Relaxed structures from a DFT study of Mn at the coincidence interface of Cu(111) with N-terminated wurtzite AlN(000-1)

They can include metastable forms and reference structures, such as a clean host or a free molecule. Learned potentials proposed many of the starting structures, and made any amorphous part.

A periodic cell (Al36Cu87MnN36, net moment 4.7 μB), relaxed in r2SCAN with the first 31 atoms held:
160
Lattice="8.849 2.1896 0 -6.3207 6.5687 0 0 0 24.7168" pbc="T T T"
N 1.268 1.197 20.802
N 4.221 1.946 20.802
N 7.165 2.668 20.793
N -0.849 3.388 20.788
N 2.096 4.128 20.802
N 5.052 4.867 20.788
N -2.939 5.585 20.788
N -0.002 6.317 20.793
N 2.95 7.044 20.793
Al 0.83 2.898 21.421
Al 3.788 3.657 21.421
Al -4.21 4.382 21.43
Al 6.73 4.368 21.43
Al -1.256 5.09 21.43
Al 1.677 5.837 21.444
Al -3.354 7.285 21.421
Al -0.411 8.023 21.444
Al 2.526 8.738 21.444
Cu -1.247 3.169 23.728
Cu 5.062 5.321 23.728
Cu -2.551 5.35 23.728
Cu -0.003 0.985 23.821
Cu 6.315 3.136 23.768
Cu 0.018 5.347 23.768
Cu 2.548 5.335 23.821
Cu -5.069 5.356 23.768
Cu -1.281 7.52 23.821
Cu 1.264 7.533 23.75
Cu 2.514 0.971 23.884
Cu 3.793 3.137 23.884
Cu 1.278 3.162 23.884
Cu -3.801 4.606 1.119
Cu -1.266 4.62 1.12
Cu 6.328 4.608 1.119
Cu -0.009 2.427 1.172
Cu 2.528 2.421 1.214
Cu 5.071 2.413 1.185
Cu 7.583 2.414 1.163
Cu 1.265 4.628 1.185
Cu 3.801 4.615 1.172
Cu -5.072 6.793 1.184
Cu -2.529 6.791 1.172
Cu 0.007 6.804 1.164
Cu 2.522 6.805 1.164
Cu -1.274 1.689 3.215
Cu 1.253 1.687 3.233
Cu 3.795 1.683 3.233
Cu 6.321 1.685 3.232
Cu -2.532 3.879 3.185
Cu -0.011 3.881 3.215
Cu 2.526 3.886 3.233
Cu 5.059 3.884 3.215
Cu -3.793 6.061 3.215
Cu -1.263 6.063 3.216
Cu 1.262 6.072 3.232
Cu 3.792 6.074 3.216
Cu 2.521 8.257 3.231
Cu -0.01 0.962 5.289
Cu 2.518 0.958 5.279
Cu 3.793 3.147 5.279
Cu 6.315 3.15 5.286
Cu -1.272 3.154 5.277
Cu 1.26 3.156 5.279
Cu -5.062 5.34 5.287
Cu -2.535 5.334 5.277
Cu -0.003 5.34 5.287
Cu 2.528 5.343 5.289
Cu 5.057 5.34 5.276
Cu -1.268 7.525 5.289
Cu 1.26 7.53 5.293
Cu 0.008 2.428 7.328
Cu 2.522 2.416 7.333
Cu 5.058 2.416 7.35
Cu 7.587 2.41 7.349
Cu -3.806 4.593 7.342
Cu -1.277 4.617 7.343
Cu 3.789 4.586 7.329
Cu 6.328 4.605 7.342
Cu -5.068 6.787 7.349
Cu -2.553 6.801 7.329
Cu 1.253 4.612 7.351
Cu -0.007 6.805 7.351
Cu 2.513 6.788 7.351
Cu -1.214 1.674 9.376
Cu 1.281 1.659 9.407
Cu 3.798 1.715 9.408
Cu 6.347 1.721 9.45
Cu -2.533 3.874 9.433
Cu -0.046 3.897 9.415
Cu 2.492 3.867 9.409
Cu 5.094 3.896 9.413
Cu -3.8 6.016 9.412
Cu 3.752 6.019 9.377
Cu -1.291 6.115 9.377
Cu 1.208 6.07 9.453
Cu 2.539 8.205 9.45
Cu 2.614 0.839 11.4
Cu 0.02 0.916 11.408
Cu 1.119 3.126 11.401
Cu 3.844 3.277 11.401
Cu -3.971 4.451 11.394
Cu 6.546 4.538 11.394
Cu -1.317 4.838 11.395
Cu 2.48 5.336 11.409
Cu -1.243 7.562 11.409
Mn 1.262 7.526 11.761
N 8.787 2.175 13.209
N 1.714 5.879 13.209
N -0.391 7.963 13.209
N 0.843 2.914 13.311
N 3.797 3.631 13.31
N -4.204 4.379 13.305
N 6.724 4.369 13.305
N -1.259 5.08 13.305
N -3.38 7.283 13.31
Al 1.251 1.203 13.856
Al 4.219 1.923 13.856
Al 7.118 2.69 13.877
Al -0.85 3.381 13.857
Al 2.111 4.134 13.856
Al 5.048 4.864 13.856
Al -2.937 5.584 13.857
Al -0.002 6.261 13.878
Al 2.994 7.067 13.877
N 1.253 1.198 15.766
N 4.223 1.929 15.766
N 7.151 2.657 15.77
N -0.844 3.386 15.778
N 2.106 4.136 15.766
N 5.05 4.858 15.777
N -2.944 5.587 15.777
N 0.011 6.308 15.77
N 2.948 7.057 15.77
Al 0.842 2.909 16.366
Al 3.793 3.637 16.366
Al -4.209 4.373 16.372
Al 6.733 4.369 16.372
Al -1.263 5.089 16.372
Al 1.694 5.831 16.384
Al -3.373 7.286 16.366
Al -0.424 8.007 16.384
Al 2.52 8.753 16.384
N 0.845 2.907 18.279
N 3.789 3.638 18.279
N 6.737 4.365 18.278
N -1.259 5.096 18.278
N 1.689 5.83 18.284
N 4.634 6.564 18.278
N -3.371 7.291 18.279
N -0.422 8.014 18.283
N 2.524 8.75 18.283
Al 1.265 1.205 18.889
Al 4.214 1.937 18.889
Al 7.16 2.666 18.889
Al -0.845 3.39 18.877
Al 2.105 4.125 18.889
Al 5.053 4.859 18.877
Al -2.945 5.586 18.877
Al 0.001 6.312 18.889
Al 2.951 7.048 18.889

A periodic cell (Al36Cu87MnN36, net moment 4.6 μB), relaxed in r2SCAN with the first 31 atoms held:
160
Lattice="8.849 2.1896 0 -6.3207 6.5687 0 0 0 24.7168" pbc="T T T"
N 1.268 1.197 20.802
N 4.221 1.946 20.802
N 7.165 2.668 20.793
N -0.849 3.388 20.788
N 2.096 4.128 20.802
N 5.052 4.867 20.788
N -2.939 5.585 20.788
N -0.002 6.317 20.793
N 2.95 7.044 20.793
Al 0.83 2.898 21.421
Al 3.788 3.657 21.421
Al -4.21 4.382 21.43
Al 6.73 4.368 21.43
Al -1.256 5.09 21.43
Al 1.677 5.837 21.444
Al -3.354 7.285 21.421
Al -0.411 8.023 21.444
Al 2.526 8.738 21.444
Cu -1.247 3.169 23.728
Cu 5.062 5.321 23.728
Cu -2.551 5.35 23.728
Cu -0.003 0.985 23.821
Cu 6.315 3.136 23.768
Cu 0.018 5.347 23.768
Cu 2.548 5.335 23.821
Cu -5.069 5.356 23.768
Cu -1.281 7.52 23.821
Cu 1.264 7.533 23.75
Cu 2.514 0.971 23.884
Cu 3.793 3.137 23.884
Cu 1.278 3.162 23.884
Cu -3.821 4.594 1.119
Cu -1.286 4.608 1.118
Cu 6.308 4.595 1.12
Cu -0.028 2.414 1.171
Cu 2.509 2.409 1.215
Cu 5.05 2.399 1.19
Cu 7.563 2.4 1.162
Cu 1.246 4.615 1.187
Cu 3.781 4.602 1.175
Cu -5.093 6.78 1.184
Cu -2.549 6.779 1.173
Cu -0.014 6.79 1.165
Cu 2.502 6.792 1.164
Cu -1.314 1.66 3.211
Cu 1.216 1.663 3.235
Cu 3.755 1.658 3.24
Cu 6.283 1.659 3.235
Cu -2.571 3.856 3.183
Cu -0.05 3.857 3.211
Cu 2.49 3.861 3.237
Cu 5.021 3.858 3.222
Cu -3.833 6.038 3.217
Cu -1.302 6.038 3.217
Cu 1.224 6.047 3.233
Cu 3.754 6.05 3.217
Cu 2.483 8.23 3.232
Cu -0.068 0.92 5.286
Cu 2.458 0.922 5.292
Cu -1.329 3.113 5.262
Cu 1.204 3.122 5.279
Cu 3.738 3.109 5.288
Cu 6.259 3.107 5.292
Cu -2.593 5.303 5.276
Cu -0.058 5.304 5.284
Cu 2.475 5.308 5.29
Cu 5.002 5.306 5.278
Cu -1.326 7.488 5.294
Cu 1.203 7.49 5.3
Cu 3.731 7.493 5.292
Cu -0.07 2.369 7.311
Cu 2.446 2.374 7.344
Cu 3.718 4.544 7.33
Cu -3.876 4.551 7.349
Cu -1.35 4.559 7.315
Cu 1.186 4.571 7.349
Cu 6.255 4.553 7.333
Cu -2.628 6.759 7.342
Cu 4.981 2.362 7.372
Cu 7.507 2.353 7.361
Cu -5.149 6.734 7.363
Cu 2.44 6.74 7.359
Cu -0.088 6.757 7.357
Cu -1.312 1.607 9.372
Cu 1.165 1.616 9.396
Cu -2.616 3.803 9.416
Cu -0.112 3.818 9.361
Cu 2.411 3.836 9.427
Cu 5.004 3.843 9.404
Cu -3.883 5.976 9.431
Cu -1.386 6.01 9.359
Cu 3.674 5.971 9.386
Cu 3.705 1.665 9.451
Cu 6.21 1.655 9.506
Cu 1.099 6.027 9.453
Cu 2.437 8.138 9.473
Cu -0.127 0.821 11.429
Cu 2.372 0.882 11.381
Cu 1.028 3.106 11.397
Cu 3.772 3.333 11.413
Cu -3.998 4.393 11.387
Cu 6.445 4.437 11.395
Cu -1.298 4.595 11.361
Cu 2.333 5.42 11.418
Cu 1.076 7.532 11.553
Mn -1.476 7.188 11.66
N -0.004 0.034 13.25
N -1.238 5.132 13.241
N -3.3 7.308 13.243
N -0.398 7.971 13.236
N -2.109 2.194 13.3
N 0.87 2.938 13.322
N 3.821 3.642 13.325
N -4.187 4.397 13.299
N 1.738 5.861 13.251
Al 7.155 2.683 13.844
Al -0.83 3.404 13.842
Al 2.986 7.092 13.828
Al 1.296 1.228 13.851
Al 4.246 1.972 13.919
Al 2.139 4.147 13.871
Al 5.062 4.883 13.861
Al -2.925 5.592 13.856
Al 0.06 6.279 13.885
N 1.289 1.214 15.762
N 4.238 1.941 15.797
N 7.167 2.669 15.758
N -0.831 3.405 15.762
N 2.126 4.142 15.782
N 5.065 4.871 15.78
N -2.924 5.603 15.767
N 0.025 6.314 15.776
N 2.964 7.069 15.754
Al 0.011 0.005 16.362
Al -2.098 2.188 16.361
Al 0.857 2.921 16.363
Al 3.808 3.655 16.384
Al -4.201 4.388 16.362
Al -1.247 5.101 16.377
Al 1.716 5.844 16.379
Al -3.356 7.294 16.387
Al -0.397 8.018 16.387
N 0.851 2.913 18.277
N 3.8 3.645 18.29
N -4.205 4.382 18.273
N 6.748 4.372 18.272
N -1.252 5.102 18.279
N 1.699 5.838 18.283
N -6.314 6.568 18.273
N -3.361 7.295 18.289
N -0.41 8.02 18.285
Al 1.27 1.21 18.888
Al 4.226 1.943 18.892
Al 7.171 2.672 18.885
Al -0.838 3.395 18.878
Al 2.111 4.132 18.888
Al 5.064 4.868 18.877
Al -2.937 5.589 18.882
Al 0.011 6.317 18.888
Al 2.96 7.056 18.884

A periodic cell (Al36Cu87MnN36, net moment 4.7 μB), relaxed in r2SCAN with the first 31 atoms held:
160
Lattice="8.849 2.1896 0 -6.3207 6.5687 0 0 0 24.7168" pbc="T T T"
N 1.268 1.197 20.802
N 4.221 1.946 20.802
N 7.165 2.668 20.793
N -0.849 3.388 20.788
N 2.096 4.128 20.802
N 5.052 4.867 20.788
N -2.939 5.585 20.788
N -0.002 6.317 20.793
N 2.95 7.044 20.793
Al 0.83 2.898 21.421
Al 3.788 3.657 21.421
Al -4.21 4.382 21.43
Al 6.73 4.368 21.43
Al -1.256 5.09 21.43
Al 1.677 5.837 21.444
Al -3.354 7.285 21.421
Al -0.411 8.023 21.444
Al 2.526 8.738 21.444
Cu -1.247 3.169 23.728
Cu 5.062 5.321 23.728
Cu -2.551 5.35 23.728
Cu -0.003 0.985 23.821
Cu 6.315 3.136 23.768
Cu 0.018 5.347 23.768
Cu 2.548 5.335 23.821
Cu -5.069 5.356 23.768
Cu -1.281 7.52 23.821
Cu 1.264 7.533 23.75
Cu 2.514 0.971 23.884
Cu 3.793 3.137 23.884
Cu 1.278 3.162 23.884
Cu -3.799 4.603 1.117
Cu -1.265 4.616 1.118
Cu 6.329 4.604 1.117
Cu -0.009 2.423 1.168
Cu 2.529 2.418 1.211
Cu 5.071 2.41 1.184
Cu 7.584 2.41 1.16
Cu 1.266 4.625 1.183
Cu 3.802 4.612 1.171
Cu -5.071 6.79 1.181
Cu -2.529 6.788 1.169
Cu 0.008 6.8 1.16
Cu 2.524 6.801 1.161
Cu -1.273 1.681 3.21
Cu 1.254 1.682 3.227
Cu 3.796 1.678 3.229
Cu 6.323 1.678 3.226
Cu -2.53 3.872 3.183
Cu -0.01 3.873 3.209
Cu 2.528 3.879 3.23
Cu 5.06 3.878 3.214
Cu -3.791 6.055 3.211
Cu -1.262 6.056 3.209
Cu 1.264 6.065 3.225
Cu 3.796 6.068 3.212
Cu 2.525 8.249 3.224
Cu 2.516 0.95 5.274
Cu -0.006 0.95 5.279
Cu -1.27 3.143 5.271
Cu 1.263 3.147 5.273
Cu 3.795 3.136 5.278
Cu 6.318 3.138 5.281
Cu -5.057 5.331 5.282
Cu -2.533 5.325 5.271
Cu -0.001 5.329 5.274
Cu 2.535 5.333 5.279
Cu 5.061 5.329 5.278
Cu -1.268 7.515 5.279
Cu 1.266 7.519 5.282
Cu 0.014 2.406 7.313
Cu 2.521 2.405 7.336
Cu 5.062 2.399 7.348
Cu 7.597 2.4 7.337
Cu -3.806 4.579 7.341
Cu -1.277 4.608 7.333
Cu 1.263 4.603 7.331
Cu 3.795 4.57 7.329
Cu 6.336 4.586 7.34
Cu -5.065 6.771 7.348
Cu -2.56 6.795 7.316
Cu -0.002 6.795 7.322
Cu 2.52 6.77 7.341
Cu -1.295 6.152 9.341
Cu 1.293 1.621 9.418
Cu -1.191 1.664 9.39
Cu 3.802 1.72 9.42
Cu 6.374 1.722 9.415
Cu -2.542 3.845 9.414
Cu -0.018 3.862 9.357
Cu 2.485 3.853 9.416
Cu 5.096 3.873 9.415
Cu -3.79 5.992 9.42
Cu 3.741 5.986 9.386
Cu 1.188 6.053 9.426
Cu 2.548 8.17 9.426
Cu 0.052 0.774 11.417
Cu 2.688 0.804 11.414
Cu 1.08 3.061 11.404
Cu 3.815 3.337 11.415
Cu -3.981 4.422 11.396
Cu 6.527 4.501 11.4
Mn -1.23 4.831 11.418
Cu 2.342 5.345 11.421
Cu -1.146 7.699 11.414
Cu 1.258 7.497 11.521
N 8.814 2.2 13.236
N 1.709 5.854 13.236
N -0.427 7.982 13.24
N 0.839 2.926 13.322
N 3.792 3.635 13.324
N -4.199 4.384 13.301
N 6.726 4.38 13.305
N -1.255 5.082 13.338
N -3.381 7.287 13.33
Al 7.128 2.671 13.832
Al 2.969 7.076 13.83
Al 1.253 1.213 13.87
Al 4.211 1.931 13.877
Al -0.845 3.368 13.904
Al 2.11 4.136 13.876
Al 5.044 4.867 13.863
Al -2.949 5.593 13.884
Al 0.02 6.301 13.865
N 1.256 1.208 15.781
N 4.217 1.935 15.785
N 7.151 2.663 15.755
N -0.845 3.389 15.801
N 2.104 4.135 15.784
N 5.049 4.862 15.782
N -2.945 5.59 15.791
N 0.01 6.314 15.771
N 2.949 7.059 15.753
Al 0.844 2.912 16.384
Al 3.792 3.642 16.376
Al 6.731 4.363 16.374
Al -1.259 5.099 16.377
Al 1.695 5.84 16.377
Al 4.631 6.566 16.369
Al -3.375 7.291 16.378
Al -0.421 8.014 16.377
Al 2.517 8.753 16.369
N 0.844 2.909 18.291
N 3.789 3.641 18.287
N 6.736 4.366 18.282
N -1.259 5.099 18.283
N 1.689 5.834 18.283
N 4.632 6.566 18.279
N -3.372 7.292 18.289
N -0.421 8.017 18.283
N 2.523 8.751 18.279
Al 1.262 1.204 18.888
Al 4.216 1.939 18.887
Al 7.16 2.666 18.885
Al -0.847 3.392 18.877
Al 2.105 4.13 18.888
Al 5.053 4.862 18.877
Al -2.946 5.587 18.876
Al 0.002 6.316 18.885
Al 2.95 7.051 18.885

A periodic cell (Al36Cu87MnN36, net moment 4.6 μB), relaxed in r2SCAN with the first 31 atoms held:
160
Lattice="8.849 2.1896 0 -6.3207 6.5687 0 0 0 24.7168" pbc="T T T"
N 1.268 1.197 20.802
N 4.221 1.946 20.802
N 7.165 2.668 20.793
N -0.849 3.388 20.788
N 2.096 4.128 20.802
N 5.052 4.867 20.788
N -2.939 5.585 20.788
N -0.002 6.317 20.793
N 2.95 7.044 20.793
Al 0.83 2.898 21.421
Al 3.788 3.657 21.421
Al -4.21 4.382 21.43
Al 6.73 4.368 21.43
Al -1.256 5.09 21.43
Al 1.677 5.837 21.444
Al -3.354 7.285 21.421
Al -0.411 8.023 21.444
Al 2.526 8.738 21.444
Cu -1.247 3.169 23.728
Cu 5.062 5.321 23.728
Cu -2.551 5.35 23.728
Cu -0.003 0.985 23.821
Cu 6.315 3.136 23.768
Cu 0.018 5.347 23.768
Cu 2.548 5.335 23.821
Cu -5.069 5.356 23.768
Cu -1.281 7.52 23.821
Cu 1.264 7.533 23.75
Cu 2.514 0.971 23.884
Cu 3.793 3.137 23.884
Cu 1.278 3.162 23.884
Cu -3.802 4.602 1.117
Cu -1.268 4.617 1.117
Cu 6.326 4.604 1.119
Cu -0.011 2.423 1.169
Cu 2.527 2.417 1.211
Cu 5.069 2.409 1.186
Cu 7.581 2.41 1.162
Cu 1.263 4.624 1.184
Cu 3.8 4.611 1.171
Cu -5.075 6.789 1.181
Cu -2.531 6.788 1.17
Cu 0.005 6.8 1.163
Cu 2.521 6.801 1.161
Cu -1.279 1.681 3.212
Cu 1.25 1.679 3.228
Cu 3.792 1.677 3.233
Cu 6.317 1.679 3.232
Cu -2.534 3.873 3.182
Cu -0.016 3.874 3.21
Cu 2.524 3.877 3.229
Cu 5.055 3.877 3.217
Cu -3.798 6.056 3.208
Cu -1.266 6.057 3.212
Cu 1.26 6.065 3.227
Cu 3.791 6.065 3.211
Cu 2.518 8.248 3.226
Cu 2.511 0.948 5.277
Cu -0.016 0.95 5.279
Cu -1.278 3.143 5.272
Cu 1.256 3.145 5.271
Cu 3.79 3.133 5.282
Cu 6.311 3.14 5.289
Cu -5.066 5.326 5.277
Cu -2.545 5.33 5.266
Cu -0.006 5.331 5.277
Cu 2.528 5.327 5.279
Cu 5.057 5.33 5.277
Cu -1.273 7.515 5.291
Cu 1.255 7.517 5.29
Cu 0.005 2.409 7.315
Cu 2.512 2.402 7.335
Cu 7.583 2.398 7.343
Cu -3.813 4.581 7.342
Cu -1.299 4.62 7.311
Cu 1.251 4.598 7.335
Cu 3.795 4.568 7.325
Cu -5.078 6.764 7.335
Cu -2.566 6.797 7.333
Cu -0.014 6.789 7.349
Cu 2.51 6.757 7.335
Cu 5.057 2.403 7.36
Cu 6.331 4.592 7.355
Cu -0.087 3.906 9.333
Cu 1.278 1.61 9.402
Cu -1.186 1.652 9.397
Cu 3.792 1.72 9.423
Cu 6.352 1.71 9.438
Cu -2.539 3.867 9.432
Cu 2.487 3.863 9.401
Cu 5.108 3.881 9.437
Cu -3.813 5.999 9.416
Cu 1.192 6.035 9.447
Cu 3.758 5.989 9.377
Cu -1.313 6.127 9.382
Cu 2.522 8.143 9.403
Cu 0.075 0.673 11.405
Cu 2.648 0.825 11.412
Cu -2.227 2.386 11.406
Mn 0.972 3.125 11.437
Cu 3.806 3.313 11.416
Cu -3.961 4.435 11.395
Cu -1.3 4.84 11.393
Cu 2.459 5.399 11.432
Cu -1.197 7.636 11.427
Cu 1.193 7.455 11.53
N 8.822 2.205 13.249
N 1.72 5.849 13.229
N -0.417 7.978 13.226
N 3.792 3.631 13.325
N -4.204 4.38 13.297
N 6.732 4.374 13.311
N -1.255 5.083 13.301
N -3.381 7.295 13.323
N 0.848 2.935 13.362
Al 7.131 2.669 13.831
Al 0.015 6.285 13.84
Al 2.972 7.078 13.836
Al 1.257 1.209 13.889
Al 4.22 1.927 13.875
Al -0.862 3.39 13.896
Al 2.128 4.151 13.91
Al 5.05 4.865 13.856
Al -2.938 5.59 13.855
N 1.259 1.208 15.791
N 4.221 1.934 15.783
N 7.153 2.66 15.756
N -0.845 3.392 15.798
N 2.11 4.137 15.8
N 5.05 4.861 15.778
N -2.943 5.59 15.776
N 0.012 6.31 15.758
N 2.95 7.059 15.756
Al 0.842 2.914 16.385
Al 3.8 3.64 16.382
Al -4.213 4.377 16.363
Al 6.733 4.364 16.369
Al -1.26 5.101 16.372
Al 1.694 5.843 16.381
Al -3.37 7.288 16.377
Al -0.417 8.01 16.372
Al 2.517 8.752 16.372
N 0.844 2.91 18.293
N 3.792 3.64 18.29
N 6.737 4.366 18.279
N -1.259 5.1 18.28
N 1.689 5.835 18.285
N 4.634 6.566 18.276
N -3.369 7.292 18.288
N -0.42 8.015 18.28
N 2.524 8.751 18.281
Al 1.264 1.204 18.887
Al 4.218 1.938 18.887
Al 7.161 2.666 18.884
Al -0.847 3.393 18.875
Al 2.106 4.13 18.888
Al 5.055 4.863 18.876
Al -2.945 5.586 18.876
Al 0.002 6.315 18.886
Al 2.952 7.051 18.884

A periodic cell (Al36Cu88MnN36, net moment 4.6 μB), relaxed in r2SCAN with the first 31 atoms held:
161
Lattice="8.849 2.1896 0 -6.3207 6.5687 0 0 0 24.7168" pbc="T T T"
N 1.268 1.197 20.802
N 4.221 1.946 20.802
N 7.165 2.668 20.793
N -0.849 3.388 20.788
N 2.096 4.128 20.802
N 5.052 4.867 20.788
N -2.939 5.585 20.788
N -0.002 6.317 20.793
N 2.95 7.044 20.793
Al 0.83 2.898 21.421
Al 3.788 3.657 21.421
Al -4.21 4.382 21.43
Al 6.73 4.368 21.43
Al -1.256 5.09 21.43
Al 1.677 5.837 21.444
Al -3.354 7.285 21.421
Al -0.411 8.023 21.444
Al 2.526 8.738 21.444
Cu -1.247 3.169 23.728
Cu 5.062 5.321 23.728
Cu -2.551 5.35 23.728
Cu -0.003 0.985 23.821
Cu 6.315 3.136 23.768
Cu 0.018 5.347 23.768
Cu 2.548 5.335 23.821
Cu -5.069 5.356 23.768
Cu -1.281 7.52 23.821
Cu 1.264 7.533 23.75
Cu 2.514 0.971 23.884
Cu 3.793 3.137 23.884
Cu 1.278 3.162 23.884
Cu -3.855 4.581 1.116
Cu -1.321 4.595 1.117
Cu 6.272 4.584 1.119
Cu -0.064 2.404 1.165
Cu 2.474 2.397 1.211
Cu 5.015 2.388 1.188
Cu 7.528 2.389 1.158
Cu 1.21 4.604 1.184
Cu 3.746 4.59 1.174
Cu -5.127 6.769 1.177
Cu -2.583 6.766 1.169
Cu -0.049 6.778 1.162
Cu 2.467 6.781 1.16
Cu -1.38 1.643 3.206
Cu 1.148 1.64 3.226
Cu 3.689 1.638 3.231
Cu 6.216 1.639 3.228
Cu -2.637 3.834 3.183
Cu -0.117 3.835 3.207
Cu 2.42 3.838 3.232
Cu 4.953 3.837 3.219
Cu -3.899 6.016 3.207
Cu -1.369 6.017 3.208
Cu 1.156 6.027 3.226
Cu 3.687 6.028 3.211
Cu 2.417 8.21 3.224
Cu -0.168 0.891 5.28
Cu 2.364 0.887 5.276
Cu -1.426 3.081 5.27
Cu 1.102 3.082 5.273
Cu 3.637 3.077 5.279
Cu 6.163 3.08 5.283
Cu -2.687 5.27 5.267
Cu -0.158 5.272 5.271
Cu 2.374 5.272 5.276
Cu 4.905 5.27 5.274
Cu -1.423 7.458 5.28
Cu 1.105 7.462 5.288
Cu 3.633 7.459 5.277
Cu -0.205 2.323 7.335
Cu 2.313 2.328 7.33
Cu 4.851 2.331 7.346
Cu -4.003 4.511 7.323
Cu -1.474 4.525 7.321
Cu 1.046 4.516 7.324
Cu 3.586 4.506 7.321
Cu 6.129 4.508 7.346
Cu -5.279 6.699 7.329
Cu -2.75 6.717 7.331
Cu -0.22 6.712 7.335
Cu 2.308 6.692 7.334
Cu 7.375 2.323 7.356
Cu 1.033 1.538 9.41
Cu 3.543 1.617 9.408
Cu 6.062 1.592 9.431
Cu -0.282 3.746 9.39
Cu -2.788 3.779 9.373
Cu 2.246 3.787 9.386
Cu 4.822 3.802 9.413
Cu -4.062 5.929 9.382
Cu 0.947 5.938 9.402
Cu 3.535 5.932 9.374
Cu -1.566 5.972 9.386
Cu 2.277 8.076 9.406
Cu -1.479 1.537 9.455
Cu -0.111 0.602 11.433
Cu 2.393 0.719 11.399
Cu -1.68 3.023 11.388
Cu 0.924 2.975 11.408
Cu 3.452 3.176 11.396
Cu -4.098 4.434 11.353
Cu -0.498 5.154 11.415
Cu 2.211 5.347 11.39
Cu -1.54 7.394 11.433
Cu 0.925 7.378 11.451
Mn 5.952 3.087 11.677
N 5.977 1.507 13.235
N -2.067 2.18 13.227
N 0.059 0.042 13.311
N 3.878 3.637 13.276
N -4.139 4.398 13.272
N -1.164 5.121 13.283
N 1.768 5.872 13.256
N -3.291 7.305 13.273
N 0.915 2.932 13.357
Al -2.866 5.597 13.819
Al 3.034 7.092 13.824
Al 1.344 1.231 13.887
Al 4.262 1.949 13.903
Al 7.265 2.697 13.946
Al -0.776 3.413 13.873
Al 2.18 4.156 13.864
Al 5.097 4.9 13.851
Al 0.082 6.338 13.871
N 1.321 1.221 15.793
N 4.266 1.949 15.788
N 7.205 2.688 15.808
N -0.805 3.404 15.776
N 2.16 4.151 15.774
N 5.101 4.87 15.761
N -2.892 5.603 15.752
N 0.056 6.344 15.768
N 2.999 7.071 15.754
Al -2.073 2.206 16.396
Al 0.891 2.928 16.373
Al 3.837 3.659 16.383
Al -4.166 4.393 16.356
Al -1.216 5.117 16.365
Al 1.743 5.854 16.374
Al -6.265 6.573 16.388
Al -3.321 7.293 16.386
Al -0.377 8.031 16.403
N -2.088 2.19 18.287
N 0.868 2.919 18.282
N 3.817 3.65 18.285
N -4.187 4.383 18.267
N -1.233 5.108 18.271
N 1.714 5.841 18.278
N -6.295 6.569 18.286
N -3.341 7.297 18.288
N -0.396 8.026 18.292
Al 1.29 1.214 18.892
Al 4.239 1.947 18.897
Al 7.187 2.676 18.893
Al -0.82 3.404 18.883
Al 2.127 4.138 18.891
Al 5.075 4.872 18.886
Al -2.92 5.591 18.882
Al 0.026 6.321 18.891
Al 2.977 7.055 18.888
